Relaxed surfaces of Zn2TiO4 (I-42d)

Miller indices refer to the conventional cell with roughly a = 7.3 Å, c = 6.6 Å. A slab's termination, or an adsorbate's site, needn't be the most stable one. Unless it was free, the lattice is the bulk crystal's, which may come from another functional.

A (101) slab (48 O, 12 Ti and 24 Zn atoms), relaxed in r2SCAN+rVV10 with the first 34 atoms held:
84
Lattice="6.0932 0 0 -2.1963 11.5465 0 0 0 29.542" pbc="T T F"
Zn 2.197 3.765 11.643
Zn 4.146 9.538 11.643
Zn 2.319 0.508 12.297
Zn 4.268 6.281 12.297
Zn 5.366 1.665 12.952
Zn 1.221 7.438 12.952
O 3.98 0.347 13.321
O -0.164 6.12 13.321
O 1.791 3.797 13.548
O 3.74 9.57 13.548
O 0.934 0.871 13.617
O 2.882 6.644 13.617
O 4.987 3.38 13.817
O 0.843 9.154 13.817
Ti 0.248 4.552 14.153
Ti 2.196 10.326 14.153
Zn 3.295 3.523 14.771
Zn -0.849 9.296 14.771
Ti 1.346 0.966 15.389
Ti 3.294 6.74 15.389
O 2.889 1.874 15.725
O -1.255 7.647 15.725
O 0.47 4.912 15.925
O 2.419 10.686 15.925
O 3.517 5.036 15.994
O -0.628 10.809 15.994
O -0.008 1.858 16.221
O 1.941 7.631 16.221
Zn 4.393 0.967 16.59
Zn 0.249 6.74 16.59
Zn 0.371 3.484 17.245
Zn 2.319 9.257 17.245
Zn 3.418 4.641 17.899
Zn -0.727 10.414 17.899
O 1.822 3.324 8.182
Zn 0.412 4.556 8.216
O 4.008 8.775 8.269
Zn 3.3 4.441 8.531
O -0.275 6.293 8.542
Zn -0.948 10.238 8.49
O 0.734 0.474 8.743
O 3.559 0.903 8.655
O 4.929 3.566 8.783
O 2.828 6.214 8.812
O 0.706 9.392 8.8
Ti 2.091 1.656 9.127
Ti 4.317 7.304 9.118
Zn 5.124 0.58 9.68
Zn 1.184 6.544 9.826
Ti 1.161 9.578 10.47
Ti 5.27 3.715 10.584
O 0.738 4.675 10.68
O 2.732 10.5 10.724
O 2.313 1.965 10.94
O 4.46 7.688 10.927
O 5.445 2.004 11.07
O 1.451 7.867 11.117
O 3.869 4.659 11.268
O -0.257 10.453 11.278
O 2.026 3.345 18.225
O 3.965 9.11 18.294
O 3.979 0.945 18.43
O -0.137 6.724 18.474
O 5.075 3.76 18.634
O 0.929 9.694 18.609
O 1.076 0.561 18.843
O 3.008 6.263 18.862
Ti 2.459 1.757 18.967
Ti 4.391 7.464 19.08
Zn 5.352 0.723 19.708
Zn 1.295 6.6 19.814
Ti -0.46 3.791 20.415
Ti 1.162 9.759 20.436
O 2.745 2.095 20.729
O 1.015 4.857 20.702
O -1.406 7.828 20.769
O 2.711 10.73 20.807
O 1.582 8.152 20.891
O -0.066 2.047 20.982
Zn 2.639 4.065 21.021
Zn 4.14 9.548 21.08
Zn 1.385 0.848 21.351
O 4.361 4.496 21.374
O -0.321 10.596 21.353

A (001) slab (24 O, 6 Ti and 12 Zn atoms), relaxed in r2SCAN+rVV10:
42
Lattice="7.107 0 0 0 7.107 0 0 0 25.3144" pbc="T T F"
O 1.921 0.081 7.317
O 5.185 0.088 7.317
Zn 0 0.085 7.482
Ti 3.553 0.085 8.088
O 6.958 1.512 9.112
O 0.149 5.764 9.113
O 3.617 1.619 9.217
O 3.489 5.657 9.216
Zn 5.308 2.351 9.497
Zn 1.799 4.924 9.496
Ti 0 0.084 10.201
Zn 2.59 1.859 10.837
O 1.511 3.517 10.784
O 5.596 3.759 10.784
Zn 4.516 5.418 10.837
O 1.581 0.218 11.116
O 5.526 7.058 11.116
Ti 0 3.638 11.819
O 3.688 2.137 12.479
O 3.42 5.14 12.479
Zn 5.33 1.072 12.657
Zn 1.777 6.205 12.657
O 6.973 2.137 12.836
O 0.134 5.14 12.836
Ti 3.554 3.638 13.495
O 1.973 0.218 14.199
O 5.134 7.058 14.199
Zn 0.963 1.859 14.477
O 2.042 3.517 14.53
O 5.065 3.759 14.53
Zn 6.144 5.418 14.478
Ti 3.553 0.084 15.113
Zn 5.353 2.351 15.818
Zn 1.754 4.924 15.818
O 7.043 1.619 16.098
O 0.064 5.657 16.098
O 3.703 1.512 16.202
O 3.404 5.764 16.202
Ti 0 0.085 17.227
Zn 3.554 0.085 17.833
O 1.632 0.081 17.998
O 5.475 0.088 17.998

A (101) slab (48 O, 12 Ti and 24 Zn atoms), relaxed in r2SCAN+rVV10:
84
Lattice="7.107 0 0 0 9.8994 0 0 0 29.542" pbc="T T F"
O 1.981 8.349 8.173
O 5.808 3.391 8.271
Zn 0.146 7.858 8.343
Zn 1.843 0.413 8.464
O 5.322 8.27 8.545
Zn 5.277 5.094 8.604
O 3.616 0.75 8.83
O 0.057 0.785 8.786
O 1.659 3.189 8.774
O 3.632 5.975 8.814
O 7.001 6.008 8.883
Ti 3.591 7.787 9.001
Ti 0.023 2.644 9.174
Zn 2.528 4.572 9.738
Zn 5.943 9.615 9.856
Ti 3.59 1.554 10.425
O 3.787 3.367 10.672
Ti 0.039 6.367 10.656
O 0.19 8.215 10.651
O 3.404 8.069 10.801
O 6.927 3.108 10.975
O 5.068 0.757 11.17
O 2.047 0.94 11.239
O 1.61 5.609 11.15
O 5.549 5.829 11.347
Zn 1.791 8.949 11.565
Zn 5.325 3.906 11.699
Zn 0.934 2.194 12.242
Zn 4.397 7.142 12.22
Zn 5.353 0.345 13.026
Zn 1.848 5.249 13.036
O 2.077 3.361 13.346
O 5.605 8.328 13.261
O 1.526 8.597 13.47
O 6.976 1.256 13.59
O 5.071 3.639 13.602
O 3.413 6.246 13.65
O 0.189 6.004 13.791
O 3.739 1.006 13.875
Ti 0.018 7.786 14.115
Ti 3.577 2.789 14.205
Zn 6.129 4.779 14.781
Zn 2.575 9.633 14.761
Ti 0.024 1.724 15.337
Ti 3.572 6.627 15.427
O 0.186 3.507 15.667
O 3.742 8.409 15.751
O 1.517 0.874 15.941
O 6.966 8.166 15.892
O 3.422 3.257 15.952
O 5.08 5.816 16.073
O 5.63 1.152 16.196
O 2.052 6.085 16.282
Zn 1.799 4.168 16.516
Zn 5.402 9.163 16.506
Zn 4.488 2.319 17.3
Zn 0.844 7.271 17.322
Zn 1.772 0.607 17.843
Zn 5.344 5.464 17.978
O 1.996 8.584 18.195
O 5.601 3.573 18.303
O 1.514 3.756 18.372
O 5.163 8.804 18.392
O 3.373 1.406 18.567
O 6.957 6.344 18.741
O 0.233 1.147 18.87
O 3.743 6.197 18.891
Ti 3.593 8.046 18.886
Ti 0.037 2.959 19.117
Zn 2.389 4.798 19.686
Zn 6.082 9.841 19.804
Ti 3.577 1.869 20.368
Ti 0.038 6.625 20.541
O 0.062 3.763 20.712
O 0.078 8.437 20.728
O 3.447 8.405 20.659
O 5.212 1.324 20.768
O 3.611 3.728 20.756
Zn 1.724 9.318 20.938
O 1.769 6.142 20.997
Zn 5.396 4.101 21.078
Zn 3.7 6.555 21.199
O 2.255 1.122 21.272
O 5.534 6.064 21.369

A (101) slab (80 O, 20 Ti and 40 Zn atoms), relaxed in r2SCAN+rVV10 with the first 54 atoms held:
140
Lattice="6.0932 0 0 -2.1963 11.5465 0 0 0 39.4367" pbc="T T F"
Ti 1.346 0.966 15.389
Ti 3.294 6.74 15.389
O 2.889 1.874 15.725
O -1.255 7.647 15.725
O 0.47 4.912 15.925
O 2.419 10.686 15.925
O 3.517 5.036 15.994
O -0.628 10.809 15.994
O -0.008 1.858 16.221
O 1.941 7.631 16.221
Zn 4.393 0.967 16.59
Zn 0.249 6.74 16.59
Zn 0.371 3.484 17.245
Zn 2.319 9.257 17.245
Zn 3.418 4.641 17.899
Zn -0.727 10.414 17.899
O 2.032 3.322 18.269
O 3.98 9.096 18.269
O 3.988 0.999 18.495
O -0.157 6.772 18.495
O 5.079 3.846 18.565
O 0.934 9.619 18.565
O 1.091 0.583 18.764
O 3.039 6.356 18.764
Ti 2.444 1.755 19.1
Ti 4.393 7.528 19.1
Zn 5.492 0.725 19.718
Zn 1.347 6.499 19.718
Ti -0.602 3.942 20.337
Ti 1.346 9.715 20.337
O 0.941 4.85 20.673
O 2.889 10.623 20.673
O 2.667 2.115 20.872
O -0.38 2.238 20.942
O -1.478 7.888 20.872
O 1.568 8.011 20.942
O 4.137 4.834 21.168
O -0.008 10.607 21.168
Zn 2.445 3.943 21.538
Zn -1.7 9.716 21.538
Zn 2.567 0.686 22.192
Zn 4.516 6.459 22.192
Zn 5.614 1.843 22.846
Zn 1.469 7.616 22.846
O 4.228 0.525 23.216
O 0.084 6.298 23.216
O 2.039 3.975 23.442
O 3.988 9.748 23.442
O 1.182 1.049 23.512
O 3.13 6.822 23.512
O 5.235 3.558 23.712
O 1.091 9.332 23.712
Ti 0.496 4.73 24.047
Ti 2.444 10.504 24.047
O 1.804 3.329 8.179
O 4.019 8.784 8.18
Zn 0.366 4.525 8.271
O -0.292 6.285 8.529
Zn -0.939 10.238 8.484
Zn 3.26 4.465 8.585
O 3.55 0.885 8.663
O 0.727 0.469 8.76
O 4.874 3.555 8.849
O 2.798 6.246 8.817
O 0.685 9.341 8.84
Ti 2.084 1.662 9.106
Ti 4.307 7.322 9.052
Zn 5.115 0.593 9.703
Zn 1.145 6.568 9.838
Ti 1.164 9.555 10.501
Ti 5.205 3.706 10.652
O 0.676 4.675 10.682
O 2.736 10.484 10.711
O 2.289 2.018 10.912
O 4.472 7.731 10.858
O 5.397 1.987 11.13
O 1.438 7.848 11.178
O 3.803 4.692 11.283
O -0.239 10.468 11.292
Zn 4.177 9.541 11.606
Zn 2.125 3.79 11.681
Zn 2.285 0.58 12.227
Zn 4.232 6.386 12.226
Zn 5.329 1.581 13.02
Zn 1.194 7.408 13.032
O 3.905 0.319 13.33
O -0.21 6.088 13.287
O 3.708 9.561 13.519
O 0.937 0.878 13.621
O 1.75 3.803 13.569
O 2.895 6.634 13.617
O 4.949 3.363 13.78
O 0.813 9.125 13.865
Ti 0.196 4.545 14.163
Ti 2.163 10.306 14.155
Zn 3.273 3.527 14.772
Zn -0.898 9.312 14.764
Zn 3.545 3.719 24.667
Zn -0.6 9.53 24.669
Ti 1.612 1.182 25.289
Ti 3.579 6.946 25.267
O 3.165 2.073 25.627
O -0.967 7.849 25.589
O 0.722 5.049 25.822
O 2.654 10.884 25.815
O 3.763 5.24 25.887
O -0.347 11.024 25.902
O 2.251 7.864 26.105
O 0.274 2.063 26.159
Zn 0.582 6.918 26.311
Zn 4.676 1.165 26.506
Zn 0.546 3.694 27.245
Zn 2.496 9.513 27.175
Zn 3.595 4.805 27.771
Zn -0.407 10.639 27.812
O 4.238 9.342 28.052
O 2.226 3.514 28.219
O 0.123 6.929 28.183
O 4.27 1.139 28.389
O 5.243 4.113 28.534
O 1.176 9.733 28.579
O 3.288 6.538 28.699
Ti -1.405 7.732 28.739
O 1.332 0.671 28.82
Ti 2.706 1.884 29.009
Zn 1.437 6.719 29.531
Zn 5.698 1.011 29.746
Ti -0.559 4.18 30.353
Ti 1.75 9.746 30.359
O -1.112 8.055 30.508
O 0.989 5.175 30.644
O 3.232 10.808 30.62
O 3.015 2.28 30.686
O -0.094 2.578 30.797
O 2.137 7.992 30.857
Zn -1.23 10.004 30.885
Zn 2.41 3.993 30.964
Zn 3.618 6.82 31.148
O 4.058 5.015 31.258
O 0.477 10.435 31.326

A (101) slab (80 O, 20 Ti and 40 Zn atoms), relaxed in r2SCAN+rVV10 with the first 54 atoms held:
140
Lattice="7.107 0 0 0 9.8994 0 0 0 39.4367" pbc="T T F"
Ti 0 1.657 15.389
Ti 3.553 6.607 15.389
O 0.163 3.44 15.725
O 3.716 8.39 15.725
O 3.391 3.247 15.925
O 6.944 8.197 15.925
O 1.514 0.844 15.994
O 5.067 5.794 15.994
O 5.593 1.077 16.221
O 2.04 6.027 16.221
Zn 1.777 4.133 16.59
Zn 5.33 9.083 16.59
Zn 4.494 2.333 17.245
Zn 0.94 7.283 17.245
Zn 1.777 0.533 17.899
Zn 5.33 5.483 17.899
O 5.593 3.588 18.269
O 2.04 8.538 18.269
O 1.514 3.822 18.495
O 5.067 8.772 18.495
O 3.391 1.419 18.565
O 6.944 6.369 18.565
O 0.163 1.226 18.764
O 3.716 6.175 18.764
Ti 0 3.009 19.1
Ti 3.553 7.958 19.1
Zn 2.613 4.884 19.718
Zn 6.167 9.834 19.718
Ti 3.553 1.81 20.337
Ti 0 6.759 20.337
O 3.716 3.593 20.673
O 0.163 8.542 20.673
O 5.067 0.996 20.942
O 6.944 3.399 20.872
O 1.514 5.946 20.942
O 3.391 8.349 20.872
O 2.04 1.23 21.168
O 5.593 6.18 21.168
Zn 5.33 4.285 21.538
Zn 1.777 9.235 21.538
Zn 0.94 2.485 22.192
Zn 4.494 7.435 22.192
Zn 5.33 0.685 22.846
Zn 1.777 5.635 22.846
O 2.04 3.741 23.216
O 5.593 8.691 23.216
O 5.067 3.974 23.442
O 1.514 8.924 23.442
O 6.944 1.571 23.512
O 3.391 6.521 23.512
O 3.716 1.378 23.712
O 0.163 6.328 23.712
Ti 3.553 3.161 24.047
Ti 0 8.111 24.047
O 1.963 8.383 8.175
O 5.768 3.415 8.283
Zn 0.123 7.905 8.333
Zn 1.827 0.448 8.481
O 5.295 8.296 8.55
Zn 5.264 5.134 8.585
O 0.03 0.799 8.781
O 1.619 3.211 8.757
O 3.607 5.993 8.808
O 3.599 0.781 8.857
O 6.983 6.045 8.851
Ti 3.566 7.806 9.002
Ti 7.097 2.659 9.169
Zn 2.516 4.574 9.722
Zn 5.922 9.635 9.868
Ti 3.568 1.553 10.464
Ti 0.022 6.387 10.628
O 0.169 8.234 10.647
O 3.746 3.368 10.694
O 3.379 8.082 10.803
O 6.9 3.1 10.976
O 1.581 5.618 11.125
O 5.052 0.757 11.2
O 2.013 0.938 11.255
O 5.536 5.838 11.321
Zn 1.765 8.947 11.585
Zn 5.305 3.922 11.683
Zn 4.39 7.151 12.205
Zn 0.89 2.188 12.257
Zn 1.819 5.264 13.01
Zn 5.336 0.341 13.057
O 2.036 3.376 13.334
O 5.589 8.322 13.271
O 1.491 8.593 13.49
O 6.964 1.241 13.629
O 5.057 3.63 13.585
O 3.39 6.248 13.61
O 0.171 6 13.803
O 3.703 1.016 13.863
Ti 7.095 7.78 14.145
Ti 3.545 2.802 14.172
Zn 6.158 4.723 14.77
Zn 2.56 9.638 14.766
Zn 2.604 0.095 24.667
Zn 6.113 5.08 24.671
Ti 7.098 2.016 25.265
Ti 3.542 6.938 25.292
O 0.15 3.802 25.573
O 3.725 8.718 25.633
O 3.411 3.577 25.808
O 6.943 8.47 25.827
O 1.504 1.188 25.852
O 5.044 6.125 25.947
O 5.59 1.442 26.103
O 2.036 6.395 26.166
Zn 1.782 4.477 26.38
Zn 5.372 9.454 26.426
Zn 4.444 2.63 27.179
Zn 0.837 7.567 27.232
Zn 1.752 0.896 27.753
Zn 5.318 5.771 27.851
O 1.983 8.88 28.115
O 5.566 3.88 28.182
O 1.499 4.061 28.237
O 5.135 9.1 28.312
O 3.347 1.718 28.461
O 6.932 6.635 28.634
O 0.192 1.45 28.743
O 3.723 6.484 28.789
Ti 3.575 8.331 28.808
Ti 0.015 3.265 28.973
Zn 2.369 5.082 29.569
Zn 6.069 0.245 29.714
Ti 3.543 2.159 30.268
Ti 0.013 6.912 30.435
O 0.046 4.038 30.58
O 0.053 8.725 30.629
O 3.43 8.673 30.586
O 5.172 1.607 30.68
O 3.584 4.02 30.656
O 1.741 6.421 30.887
Zn 1.71 9.584 30.852
Zn 5.38 4.37 30.955
Zn 3.677 6.813 31.103
O 2.215 1.403 31.154
O 5.516 6.335 31.262
